Relaxed structures from a DFT study of HNMe2 adsorbed on bare Cu2O(111)

They can include metastable forms and reference structures, such as a clean host or a free molecule. Learned potentials proposed many of the starting structures, and made any amorphous part.

A slab (2 C, 64 Cu, 7 H, 1 N and 32 O atoms), relaxed in r2SCAN+rVV10 with the first 48 atoms held:
106
Lattice="11.9648 0 0 -5.9824 10.3618 0 0 0 30" pbc="T T F"
O 3.5 1.739 5
O 9.482 1.739 5
O 0.509 6.92 5
O 6.491 6.92 5
Cu -1.04 2.603 5.627
Cu 4.942 2.603 5.627
Cu -4.031 7.784 5.627
Cu 1.951 7.784 5.627
Cu 3.378 0.077 5.687
Cu 9.361 0.077 5.687
Cu 2.124 2.662 5.716
Cu 8.107 2.662 5.716
Cu 0.387 5.258 5.687
Cu 6.369 5.258 5.687
Cu -0.867 7.843 5.716
Cu 5.116 7.843 5.716
O 0.505 3.472 6.111
O 6.487 3.472 6.111
O -2.486 8.653 6.111
O 3.496 8.653 6.111
Cu -2.011 4.684 6.224
Cu 3.971 4.684 6.224
Cu -5.002 9.865 6.224
Cu 0.98 9.865 6.224
O -0.15 0.395 7.472
O 5.833 0.395 7.472
O -3.141 5.576 7.472
O 2.841 5.576 7.472
Cu 0.05 3.676 7.914
Cu 6.032 3.676 7.914
Cu -2.941 8.857 7.914
Cu 3.041 8.857 7.914
Cu 1.334 1.229 8.211
Cu 4.325 1.218 8.158
Cu 7.316 1.229 8.211
Cu 10.307 1.218 8.158
Cu -1.658 6.41 8.211
Cu 1.334 6.399 8.158
Cu 4.325 6.41 8.211
Cu 7.316 6.399 8.158
Cu 2.772 3.872 8.253
Cu 8.754 3.872 8.253
Cu -0.219 9.053 8.253
Cu 5.763 9.053 8.253
O 2.842 2.11 8.836
O 8.824 2.11 8.836
O -0.149 7.291 8.836
O 5.833 7.291 8.836
O 5.712 3.921 9.733
O -3.253 8.929 9.745
O 2.672 9.112 9.717
O -0.169 3.663 9.759
Cu 1.268 4.705 10.309
Cu 7.312 4.677 10.309
Cu -1.771 9.918 10.28
Cu 5.686 2.215 10.446
Cu 4.221 4.807 10.381
Cu -3.155 7.192 10.386
Cu 2.691 7.4 10.42
Cu 1.2 10.018 10.386
Cu -0.197 1.953 10.482
Cu -1.642 4.526 10.457
Cu -4.737 9.756 10.473
Cu 4.198 9.857 10.467
Cu 2.807 1.867 10.659
Cu 8.682 2.15 10.664
Cu -0.222 7.022 10.661
Cu 5.622 7.29 10.663
O 5.658 0.48 11.043
O -3.109 5.463 11.041
O 2.71 5.663 11.024
O 11.725 0.233 11.19
O 2.87 1.541 12.484
O 8.518 2.245 12.499
Cu 2.495 4.523 12.513
O -0.236 6.703 12.497
O 5.404 7.319 12.503
Cu -0.613 9.629 12.465
Cu 7.796 5.555 12.602
Cu 3.848 8.281 12.736
Cu 8.415 0.418 12.764
Cu 10.252 2.787 12.82
Cu -3.1 10.084 12.84
Cu 1.337 2.462 12.942
Cu 4.174 2.784 12.887
Cu 6.971 3.184 12.87
Cu -0.037 4.918 12.926
Cu 1.076 7.949 12.854
Cu 7.11 7.902 12.904
Cu 11.688 0.185 13.034
Cu 5.414 5.53 12.954
Cu -1.79 7.592 12.96
O 2.359 9.086 13.387
O -0.141 3.245 13.611
O 5.445 3.848 13.587
O -3.264 8.43 13.574
N 11.651 0.336 14.955
H -0.692 1.279 15.063
H 1.632 1.12 15.182
H 3.765 9.801 15.189
H -4.481 9.729 15.415
H 5.145 8.735 15.486
C 1.016 0.325 15.604
C 4.759 9.745 15.63
H 0.914 0.481 16.682
H 4.711 9.958 16.702

A slab (2 C, 64 Cu, 7 H, 1 N and 32 O atoms), relaxed in r2SCAN+rVV10 with the first 48 atoms held:
106
Lattice="11.9648 0 0 -5.9824 10.3618 0 0 0 30" pbc="T T F"
O 3.5 1.739 5
O 9.482 1.739 5
O 0.509 6.92 5
O 6.491 6.92 5
Cu -1.04 2.603 5.627
Cu 4.942 2.603 5.627
Cu -4.031 7.784 5.627
Cu 1.951 7.784 5.627
Cu 3.378 0.077 5.687
Cu 9.361 0.077 5.687
Cu 2.124 2.662 5.716
Cu 8.107 2.662 5.716
Cu 0.387 5.258 5.687
Cu 6.369 5.258 5.687
Cu -0.867 7.843 5.716
Cu 5.116 7.843 5.716
O 0.505 3.472 6.111
O 6.487 3.472 6.111
O -2.486 8.653 6.111
O 3.496 8.653 6.111
Cu -2.011 4.684 6.224
Cu 3.971 4.684 6.224
Cu -5.002 9.865 6.224
Cu 0.98 9.865 6.224
O -0.15 0.395 7.472
O 5.833 0.395 7.472
O -3.141 5.576 7.472
O 2.841 5.576 7.472
Cu 0.05 3.676 7.914
Cu 6.032 3.676 7.914
Cu -2.941 8.857 7.914
Cu 3.041 8.857 7.914
Cu 1.334 1.229 8.211
Cu 4.325 1.218 8.158
Cu 7.316 1.229 8.211
Cu 10.307 1.218 8.158
Cu -1.658 6.41 8.211
Cu 1.334 6.399 8.158
Cu 4.325 6.41 8.211
Cu 7.316 6.399 8.158
Cu 2.772 3.872 8.253
Cu 8.754 3.872 8.253
Cu -0.219 9.053 8.253
Cu 5.763 9.053 8.253
O 2.842 2.11 8.836
O 8.824 2.11 8.836
O -0.149 7.291 8.836
O 5.833 7.291 8.836
O 5.713 3.921 9.733
O -3.253 8.928 9.745
O 2.671 9.111 9.717
O -0.167 3.661 9.759
Cu 1.269 4.703 10.31
Cu 7.313 4.676 10.309
Cu -1.771 9.918 10.279
Cu 5.686 2.216 10.446
Cu 4.222 4.808 10.381
Cu -3.154 7.191 10.386
Cu 2.691 7.399 10.421
Cu 1.199 10.018 10.385
Cu -0.197 1.951 10.482
Cu -1.641 4.524 10.457
Cu -4.737 9.754 10.474
Cu 4.198 9.856 10.466
Cu 2.808 1.866 10.659
Cu 8.682 2.151 10.664
Cu -0.22 7.02 10.661
Cu 5.62 7.291 10.663
O 5.657 0.48 11.042
O -3.108 5.461 11.041
O 2.711 5.662 11.025
O 11.724 0.231 11.191
O 2.874 1.538 12.485
O 8.519 2.246 12.498
Cu 2.498 4.521 12.513
O -0.232 6.697 12.496
O 5.403 7.32 12.503
Cu -0.61 9.624 12.46
Cu 7.796 5.556 12.601
Cu 3.85 8.285 12.745
Cu 8.414 0.419 12.758
Cu 10.253 2.787 12.819
Cu -3.096 10.08 12.836
Cu 1.341 2.459 12.945
Cu 4.177 2.783 12.886
Cu 6.972 3.185 12.869
Cu -0.033 4.913 12.929
Cu 1.079 7.944 12.852
Cu 7.11 7.901 12.902
Cu 11.681 0.192 13.035
Cu 5.414 5.532 12.955
Cu -1.786 7.587 12.956
O 2.357 9.088 13.385
O -0.139 3.24 13.615
O 5.446 3.849 13.586
O -3.261 8.425 13.567
N 11.654 0.373 14.953
H -0.605 1.348 15.041
H 1.695 0.989 15.175
H 3.698 10.007 15.189
H -4.567 9.621 15.433
H 4.978 8.836 15.522
C 1.011 0.257 15.607
C 4.681 9.879 15.641
H 0.922 0.438 16.682
H 4.643 10.12 16.707

A slab (2 C, 64 Cu, 7 H, 1 N and 32 O atoms), relaxed in r2SCAN+rVV10 with the first 48 atoms held:
106
Lattice="11.9648 0 0 -5.9824 10.3618 0 0 0 30" pbc="T T F"
O 3.5 1.739 5
O 9.482 1.739 5
O 0.509 6.92 5
O 6.491 6.92 5
Cu -1.04 2.603 5.627
Cu 4.942 2.603 5.627
Cu -4.031 7.784 5.627
Cu 1.951 7.784 5.627
Cu 3.378 0.077 5.687
Cu 9.361 0.077 5.687
Cu 2.124 2.662 5.716
Cu 8.107 2.662 5.716
Cu 0.387 5.258 5.687
Cu 6.369 5.258 5.687
Cu -0.867 7.843 5.716
Cu 5.116 7.843 5.716
O 0.505 3.472 6.111
O 6.487 3.472 6.111
O -2.486 8.653 6.111
O 3.496 8.653 6.111
Cu -2.011 4.684 6.224
Cu 3.971 4.684 6.224
Cu -5.002 9.865 6.224
Cu 0.98 9.865 6.224
O -0.15 0.395 7.472
O 5.833 0.395 7.472
O -3.141 5.576 7.472
O 2.841 5.576 7.472
Cu 0.05 3.676 7.914
Cu 6.032 3.676 7.914
Cu -2.941 8.857 7.914
Cu 3.041 8.857 7.914
Cu 1.334 1.229 8.211
Cu 4.325 1.218 8.158
Cu 7.316 1.229 8.211
Cu 10.307 1.218 8.158
Cu -1.658 6.41 8.211
Cu 1.334 6.399 8.158
Cu 4.325 6.41 8.211
Cu 7.316 6.399 8.158
Cu 2.772 3.872 8.253
Cu 8.754 3.872 8.253
Cu -0.219 9.053 8.253
Cu 5.763 9.053 8.253
O 2.842 2.11 8.836
O 8.824 2.11 8.836
O -0.149 7.291 8.836
O 5.833 7.291 8.836
O -0.189 3.919 9.739
O -3.311 8.854 9.733
O 2.766 9.091 9.74
O 5.767 3.741 9.752
Cu 4.296 4.732 10.293
Cu -4.725 9.903 10.311
Cu 1.181 9.863 10.323
Cu 5.696 2.003 10.398
Cu -0.172 2.201 10.435
Cu 1.309 4.809 10.38
Cu 2.821 7.379 10.439
Cu -1.822 9.694 10.443
Cu 4.276 9.965 10.368
Cu 7.263 4.559 10.486
Cu -1.702 4.685 10.486
Cu -3.254 7.15 10.472
Cu 2.771 1.854 10.662
Cu 8.924 2.084 10.668
Cu 5.763 7.019 10.659
Cu -0.111 7.312 10.667
O -0.202 0.461 11.032
O 2.834 5.641 11.033
O 5.617 0.275 11.057
O 8.727 5.441 11.206
O 2.699 1.528 12.493
O 9.05 2.035 12.511
Cu 3.095 4.421 12.456
O 5.643 6.645 12.48
O -0.039 7.368 12.507
Cu 5.979 9.61 12.467
Cu 6.651 0.248 12.643
Cu -1.374 3.024 12.757
Cu 0.042 5.533 12.762
Cu -1.778 7.951 12.763
Cu 7.336 2.613 12.873
Cu 1.384 2.757 12.881
Cu 5.599 4.838 12.857
Cu 4.326 7.869 12.893
Cu 1.521 8.274 12.891
Cu -3.466 10.095 12.885
Cu 9.047 0.244 12.954
Cu 4.266 2.384 12.963
Cu -2.93 5.348 13.027
Cu 7.16 7.576 12.961
O 0.081 3.859 13.448
O 5.767 3.177 13.566
O -3.343 8.426 13.563
O 3.053 8.925 13.598
N -2.725 5.148 14.935
H -2.195 4.279 15.019
H -0.936 6.248 15.122
H 7.391 4.146 15.201
H -2.425 7.165 15.443
H 7.366 5.888 15.524
C 7.949 4.973 15.639
C -1.923 6.208 15.586
H 8.115 4.789 16.705
H -1.815 5.999 16.654

A slab (2 C, 64 Cu, 7 H, 1 N and 32 O atoms), relaxed in r2SCAN+rVV10 with the first 48 atoms held:
106
Lattice="11.9648 0 0 -5.9824 10.3618 0 0 0 30" pbc="T T F"
O 3.5 1.739 5
O 9.482 1.739 5
O 0.509 6.92 5
O 6.491 6.92 5
Cu -1.04 2.603 5.627
Cu 4.942 2.603 5.627
Cu -4.031 7.784 5.627
Cu 1.951 7.784 5.627
Cu 3.378 0.077 5.687
Cu 9.361 0.077 5.687
Cu 2.124 2.662 5.716
Cu 8.107 2.662 5.716
Cu 0.387 5.258 5.687
Cu 6.369 5.258 5.687
Cu -0.867 7.843 5.716
Cu 5.116 7.843 5.716
O 0.505 3.472 6.111
O 6.487 3.472 6.111
O -2.486 8.653 6.111
O 3.496 8.653 6.111
Cu -2.011 4.684 6.224
Cu 3.971 4.684 6.224
Cu -5.002 9.865 6.224
Cu 0.98 9.865 6.224
O -0.15 0.395 7.472
O 5.833 0.395 7.472
O -3.141 5.576 7.472
O 2.841 5.576 7.472
Cu 0.05 3.676 7.914
Cu 6.032 3.676 7.914
Cu -2.941 8.857 7.914
Cu 3.041 8.857 7.914
Cu 1.334 1.229 8.211
Cu 4.325 1.218 8.158
Cu 7.316 1.229 8.211
Cu 10.307 1.218 8.158
Cu -1.658 6.41 8.211
Cu 1.334 6.399 8.158
Cu 4.325 6.41 8.211
Cu 7.316 6.399 8.158
Cu 2.772 3.872 8.253
Cu 8.754 3.872 8.253
Cu -0.219 9.053 8.253
Cu 5.763 9.053 8.253
O 2.842 2.11 8.836
O 8.824 2.11 8.836
O -0.149 7.291 8.836
O 5.833 7.291 8.836
O -0.174 3.926 9.737
O -3.324 8.844 9.734
O 2.768 9.105 9.739
O 5.762 3.743 9.752
Cu 4.297 4.743 10.291
Cu -4.734 9.896 10.318
Cu 1.178 9.861 10.326
Cu 5.686 2.003 10.393
Cu -0.163 2.211 10.434
Cu 1.318 4.825 10.376
Cu 2.823 7.395 10.443
Cu -1.834 9.687 10.438
Cu 4.276 9.979 10.373
Cu 7.259 4.558 10.486
Cu -1.687 4.691 10.481
Cu -3.259 7.14 10.475
Cu 2.787 1.834 10.661
Cu 8.93 2.123 10.67
Cu 5.748 7.035 10.656
Cu -0.12 7.332 10.668
O 5.606 0.271 11.042
O -0.2 0.474 11.034
O 2.84 5.657 11.035
O 8.734 5.426 11.198
Cu 3.096 4.421 12.446
O 2.733 1.496 12.493
O 9.052 2.131 12.516
O 5.599 6.702 12.479
O -0.052 7.406 12.508
Cu 5.982 9.673 12.506
Cu 6.643 0.344 12.621
Cu 0.057 5.565 12.727
Cu -1.364 3.1 12.784
Cu -1.793 7.962 12.796
Cu 1.418 2.735 12.851
Cu 7.331 2.69 12.877
Cu 5.583 4.894 12.858
Cu 4.294 7.946 12.875
Cu 1.498 8.344 12.869
Cu -3.461 10.076 12.928
Cu 9.035 0.338 12.951
Cu 4.28 2.393 12.96
Cu -2.957 5.421 13.028
Cu 7.125 7.613 12.965
O 0.149 3.883 13.396
O 5.754 3.235 13.567
O -3.361 8.405 13.618
O 3.025 9.013 13.574
N -2.936 5.575 14.951
H -3.424 6.463 15.078
H -1.103 6.599 15.126
H 7.255 4.455 15.235
H -0.999 4.845 15.351
H 8.762 3.556 15.464
C 8.265 4.512 15.639
C -1.597 5.731 15.563
H -1.689 5.872 16.644
H 8.226 4.7 16.716

A slab (2 C, 64 Cu, 7 H, 1 N and 32 O atoms), relaxed in r2SCAN+rVV10 with the first 48 atoms held:
106
Lattice="11.9648 0 0 -5.9824 10.3618 0 0 0 30" pbc="T T F"
O 3.5 1.739 5
O 9.482 1.739 5
O 0.509 6.92 5
O 6.491 6.92 5
Cu -1.04 2.603 5.627
Cu 4.942 2.603 5.627
Cu -4.031 7.784 5.627
Cu 1.951 7.784 5.627
Cu 3.378 0.077 5.687
Cu 9.361 0.077 5.687
Cu 2.124 2.662 5.716
Cu 8.107 2.662 5.716
Cu 0.387 5.258 5.687
Cu 6.369 5.258 5.687
Cu -0.867 7.843 5.716
Cu 5.116 7.843 5.716
O 0.505 3.472 6.111
O 6.487 3.472 6.111
O -2.486 8.653 6.111
O 3.496 8.653 6.111
Cu -2.011 4.684 6.224
Cu 3.971 4.684 6.224
Cu -5.002 9.865 6.224
Cu 0.98 9.865 6.224
O -0.15 0.395 7.472
O 5.833 0.395 7.472
O -3.141 5.576 7.472
O 2.841 5.576 7.472
Cu 0.05 3.676 7.914
Cu 6.032 3.676 7.914
Cu -2.941 8.857 7.914
Cu 3.041 8.857 7.914
Cu 1.334 1.229 8.211
Cu 4.325 1.218 8.158
Cu 7.316 1.229 8.211
Cu 10.307 1.218 8.158
Cu -1.658 6.41 8.211
Cu 1.334 6.399 8.158
Cu 4.325 6.41 8.211
Cu 7.316 6.399 8.158
Cu 2.772 3.872 8.253
Cu 8.754 3.872 8.253
Cu -0.219 9.053 8.253
Cu 5.763 9.053 8.253
O 2.842 2.11 8.836
O 8.824 2.11 8.836
O -0.149 7.291 8.836
O 5.833 7.291 8.836
O -0.187 3.919 9.739
O -3.312 8.854 9.733
O 2.766 9.092 9.74
O 5.767 3.739 9.752
Cu 4.297 4.733 10.293
Cu -4.726 9.902 10.311
Cu 1.181 9.861 10.324
Cu 5.695 2.001 10.398
Cu -0.171 2.202 10.435
Cu 1.31 4.811 10.378
Cu 2.822 7.38 10.439
Cu -1.823 9.692 10.444
Cu 4.276 9.966 10.369
Cu 7.261 4.559 10.484
Cu -1.7 4.685 10.486
Cu -3.254 7.151 10.473
Cu 2.774 1.849 10.662
Cu 8.927 2.088 10.668
Cu 5.76 7.023 10.659
Cu -0.113 7.311 10.668
O -0.202 0.462 11.033
O 2.836 5.642 11.032
O 5.616 0.273 11.057
O 8.727 5.44 11.203
O 2.706 1.518 12.492
O 9.054 2.046 12.512
Cu 3.09 4.418 12.452
O 5.636 6.654 12.479
O -0.041 7.366 12.507
Cu 5.983 9.616 12.472
Cu 6.651 0.261 12.641
Cu -1.368 3.032 12.761
Cu 5.596 4.844 12.848
Cu 0.048 5.532 12.76
Cu -1.78 7.943 12.77
Cu 7.339 2.625 12.874
Cu 1.391 2.747 12.878
Cu 4.32 7.88 12.888
Cu 1.516 8.28 12.887
Cu -3.462 10.087 12.891
Cu 9.046 0.255 12.954
Cu 4.27 2.383 12.96
Cu -2.974 5.332 13.029
Cu 7.157 7.578 12.963
O 0.095 3.857 13.443
O 5.766 3.185 13.562
O -3.344 8.418 13.572
O 3.046 8.936 13.595
N -2.809 5.133 14.941
H -2.356 4.225 15.045
H -0.94 6.09 15.127
H 7.233 4.282 15.206
H -2.355 7.126 15.427
H 7.338 6.03 15.49
C 7.848 5.075 15.632
C -1.929 6.135 15.584
H 7.988 4.903 16.704
H -1.845 5.932 16.656

A slab (2 C, 64 Cu, 7 H, 1 N and 32 O atoms), relaxed in r2SCAN+rVV10 with the first 48 atoms held:
106
Lattice="11.9648 0 0 -5.9824 10.3618 0 0 0 30" pbc="T T F"
O 3.5 1.739 5
O 9.482 1.739 5
O 0.509 6.92 5
O 6.491 6.92 5
Cu -1.04 2.603 5.627
Cu 4.942 2.603 5.627
Cu -4.031 7.784 5.627
Cu 1.951 7.784 5.627
Cu 3.378 0.077 5.687
Cu 9.361 0.077 5.687
Cu 2.124 2.662 5.716
Cu 8.107 2.662 5.716
Cu 0.387 5.258 5.687
Cu 6.369 5.258 5.687
Cu -0.867 7.843 5.716
Cu 5.116 7.843 5.716
O 0.505 3.472 6.111
O 6.487 3.472 6.111
O -2.486 8.653 6.111
O 3.496 8.653 6.111
Cu -2.011 4.684 6.224
Cu 3.971 4.684 6.224
Cu -5.002 9.865 6.224
Cu 0.98 9.865 6.224
O -0.15 0.395 7.472
O 5.833 0.395 7.472
O -3.141 5.576 7.472
O 2.841 5.576 7.472
Cu 0.05 3.676 7.914
Cu 6.032 3.676 7.914
Cu -2.941 8.857 7.914
Cu 3.041 8.857 7.914
Cu 1.334 1.229 8.211
Cu 4.325 1.218 8.158
Cu 7.316 1.229 8.211
Cu 10.307 1.218 8.158
Cu -1.658 6.41 8.211
Cu 1.334 6.399 8.158
Cu 4.325 6.41 8.211
Cu 7.316 6.399 8.158
Cu 2.772 3.872 8.253
Cu 8.754 3.872 8.253
Cu -0.219 9.053 8.253
Cu 5.763 9.053 8.253
O 2.842 2.11 8.836
O 8.824 2.11 8.836
O -0.149 7.291 8.836
O 5.833 7.291 8.836
O 5.679 3.784 9.738
O -3.272 8.916 9.736
O 2.854 9.197 9.735
O -0.143 3.871 9.754
Cu -1.729 4.662 10.299
Cu 4.243 4.809 10.319
Cu 1.249 9.911 10.324
Cu 5.68 2.049 10.387
Cu 7.19 4.599 10.431
Cu 1.326 4.819 10.383
Cu -3.296 7.181 10.387
Cu -1.783 9.777 10.424
Cu -0.095 2.174 10.5
Cu 2.879 7.493 10.454
Cu -4.684 9.859 10.477
Cu 4.369 9.995 10.463
Cu 2.846 1.95 10.666
Cu 8.972 2.255 10.663
Cu 5.775 7.183 10.665
Cu 0.033 7.419 10.667
O 5.683 0.315 11.038
O 8.704 5.447 11.038
O 2.788 5.753 11.038
O -0.114 0.458 11.198
Cu 6.776 0.701 12.528
O 2.885 1.809 12.512
O 9.159 2.525 12.49
Cu -2.085 5.827 12.471
O 5.733 7.063 12.503
O 0.277 7.605 12.503
Cu 3.225 4.785 12.601
Cu 7.383 7.887 12.733
Cu 4.382 8.296 12.787
Cu -3.158 10.347 12.784
Cu 1.54 3.02 12.871
Cu 7.429 3.031 12.882
Cu -1.244 3.439 12.864
Cu 5.69 5.253 12.864
Cu -1.453 8.124 12.861
Cu 1.715 8.681 12.931
Cu 0.02 0.209 13.026
Cu 9.137 0.746 12.966
Cu 4.426 2.724 12.953
Cu 0.272 5.814 12.962
O -3.081 8.649 13.406
O 5.868 3.597 13.577
O 0.283 4.116 13.566
O 3.215 9.43 13.614
N 11.864 0.111 14.95
H 10.851 0.108 15.08
H 5.877 8.373 15.121
H 0.018 2.205 15.236
H -4.504 9.136 15.349
H 1.536 1.323 15.459
C 0.46 1.294 15.637
C 6.395 9.226 15.56
H 6.227 9.236 16.641
H 0.28 1.235 16.715

A slab (2 C, 64 Cu, 7 H, 1 N and 32 O atoms), relaxed in r2SCAN+rVV10 with the first 48 atoms held:
106
Lattice="11.9648 0 0 -5.9824 10.3618 0 0 0 30" pbc="T T F"
O 3.5 1.739 5
O 9.482 1.739 5
O 0.509 6.92 5
O 6.491 6.92 5
Cu -1.04 2.603 5.627
Cu 4.942 2.603 5.627
Cu -4.031 7.784 5.627
Cu 1.951 7.784 5.627
Cu 3.378 0.077 5.687
Cu 9.361 0.077 5.687
Cu 2.124 2.662 5.716
Cu 8.107 2.662 5.716
Cu 0.387 5.258 5.687
Cu 6.369 5.258 5.687
Cu -0.867 7.843 5.716
Cu 5.116 7.843 5.716
O 0.505 3.472 6.111
O 6.487 3.472 6.111
O -2.486 8.653 6.111
O 3.496 8.653 6.111
Cu -2.011 4.684 6.224
Cu 3.971 4.684 6.224
Cu -5.002 9.865 6.224
Cu 0.98 9.865 6.224
O -0.15 0.395 7.472
O 5.833 0.395 7.472
O -3.141 5.576 7.472
O 2.841 5.576 7.472
Cu 0.05 3.676 7.914
Cu 6.032 3.676 7.914
Cu -2.941 8.857 7.914
Cu 3.041 8.857 7.914
Cu 1.334 1.229 8.211
Cu 4.325 1.218 8.158
Cu 7.316 1.229 8.211
Cu 10.307 1.218 8.158
Cu -1.658 6.41 8.211
Cu 1.334 6.399 8.158
Cu 4.325 6.41 8.211
Cu 7.316 6.399 8.158
Cu 2.772 3.872 8.253
Cu 8.754 3.872 8.253
Cu -0.219 9.053 8.253
Cu 5.763 9.053 8.253
O 2.842 2.11 8.836
O 8.824 2.11 8.836
O -0.149 7.291 8.836
O 5.833 7.291 8.836
O -0.187 3.917 9.739
O -3.313 8.853 9.733
O 2.766 9.092 9.74
O 5.766 3.739 9.752
Cu 4.296 4.734 10.291
Cu -4.727 9.902 10.311
Cu 1.181 9.861 10.325
Cu 5.694 2.001 10.396
Cu -0.171 2.2 10.435
Cu 1.31 4.811 10.377
Cu 2.821 7.38 10.44
Cu -1.823 9.692 10.442
Cu 4.275 9.966 10.37
Cu 7.261 4.56 10.481
Cu -1.699 4.685 10.487
Cu -3.254 7.15 10.473
Cu 2.775 1.845 10.662
Cu 8.926 2.09 10.668
Cu 5.758 7.024 10.658
Cu -0.116 7.311 10.668
O -0.203 0.461 11.035
O 2.835 5.642 11.032
O 5.616 0.273 11.055
O 8.726 5.439 11.202
Cu 3.09 4.411 12.447
O 2.708 1.509 12.492
O 9.051 2.052 12.514
O 5.632 6.655 12.478
O -0.043 7.366 12.507
Cu 5.986 9.615 12.473
Cu 6.648 0.266 12.641
Cu -1.369 3.035 12.762
Cu 5.592 4.844 12.844
Cu 0.05 5.532 12.754
Cu -1.781 7.937 12.78
Cu 7.336 2.63 12.88
Cu 1.393 2.74 12.873
Cu 4.318 7.883 12.886
Cu 1.513 8.283 12.885
Cu -3.461 10.078 12.895
Cu 9.043 0.26 12.953
Cu 4.269 2.378 12.962
Cu -3.013 5.317 13.032
Cu 7.155 7.576 12.964
O 0.1 3.855 13.433
O 5.762 3.187 13.565
O -3.345 8.411 13.581
O 3.044 8.94 13.591
N -2.874 5.114 14.944
H 9.478 4.177 15.055
H -0.941 5.936 15.129
H 7.117 4.397 15.214
H -2.282 7.072 15.417
H 7.341 6.138 15.487
C 7.782 5.151 15.635
C -1.926 6.056 15.582
H 7.911 4.977 16.708
H -1.86 5.856 16.656

A slab (64 Cu and 32 O atoms), relaxed in r2SCAN+rVV10 with the first 48 atoms held:
96
Lattice="11.9648 0 0 -5.9824 10.3618 0 0 0 26" pbc="T T F"
O 3.5 1.739 5
O 9.482 1.739 5
O 0.509 6.92 5
O 6.491 6.92 5
Cu -1.04 2.603 5.627
Cu 4.942 2.603 5.627
Cu -4.031 7.784 5.627
Cu 1.951 7.784 5.627
Cu 3.378 0.077 5.687
Cu 9.361 0.077 5.687
Cu 2.124 2.662 5.716
Cu 8.107 2.662 5.716
Cu 0.387 5.258 5.687
Cu 6.369 5.258 5.687
Cu -0.867 7.843 5.716
Cu 5.116 7.843 5.716
O 0.505 3.472 6.111
O 6.487 3.472 6.111
O -2.486 8.653 6.111
O 3.496 8.653 6.111
Cu -2.011 4.684 6.224
Cu 3.971 4.684 6.224
Cu -5.002 9.865 6.224
Cu 0.98 9.865 6.224
O -0.15 0.395 7.472
O 5.833 0.395 7.472
O -3.141 5.576 7.472
O 2.841 5.576 7.472
Cu 0.05 3.676 7.914
Cu 6.032 3.676 7.914
Cu -2.941 8.857 7.914
Cu 3.041 8.857 7.914
Cu 1.334 1.229 8.211
Cu 4.325 1.218 8.158
Cu 7.316 1.229 8.211
Cu 10.307 1.218 8.158
Cu -1.658 6.41 8.211
Cu 1.334 6.399 8.158
Cu 4.325 6.41 8.211
Cu 7.316 6.399 8.158
Cu 2.772 3.872 8.253
Cu 8.754 3.872 8.253
Cu -0.219 9.053 8.253
Cu 5.763 9.053 8.253
O 2.842 2.11 8.836
O 8.824 2.11 8.836
O -0.149 7.291 8.836
O 5.833 7.291 8.836
O 5.692 3.714 9.738
O -0.15 3.946 9.742
O -3.278 8.894 9.739
O 2.84 9.13 9.741
Cu -1.756 4.678 10.309
Cu 4.269 4.761 10.306
Cu -4.7 9.942 10.304
Cu 1.233 9.86 10.311
Cu 5.673 1.981 10.398
Cu 7.194 4.538 10.44
Cu 1.344 4.838 10.394
Cu -3.299 7.16 10.398
Cu -1.778 9.719 10.444
Cu 4.334 10.019 10.392
Cu -0.107 2.241 10.459
Cu 2.882 7.425 10.457
Cu 2.816 1.866 10.665
Cu 8.994 2.201 10.671
Cu 5.807 7.044 10.665
Cu 0.017 7.379 10.671
O 5.68 0.257 11.075
O -0.152 0.512 11.078
O 8.671 5.434 11.073
O 2.838 5.696 11.078
O 2.78 1.571 12.504
O 9.206 2.348 12.515
Cu 3.208 4.542 12.534
O 5.769 6.749 12.504
O 0.224 7.526 12.514
Cu 6.204 9.718 12.532
Cu 6.843 0.481 12.554
Cu -2.128 5.663 12.551
Cu 9.219 0.545 12.933
Cu 4.343 2.458 12.938
Cu 7.458 2.807 12.885
Cu 1.504 2.85 12.878
Cu -1.228 3.319 12.878
Cu 5.69 4.941 12.874
Cu 0.248 5.725 12.942
Cu 7.332 7.635 12.943
Cu -1.521 7.99 12.893
Cu 4.494 8.032 12.875
Cu 1.755 8.498 12.874
Cu -3.283 10.125 12.876
O 5.839 3.263 13.53
O 0.305 4.025 13.529
O -3.14 8.446 13.534
O 3.289 9.206 13.517
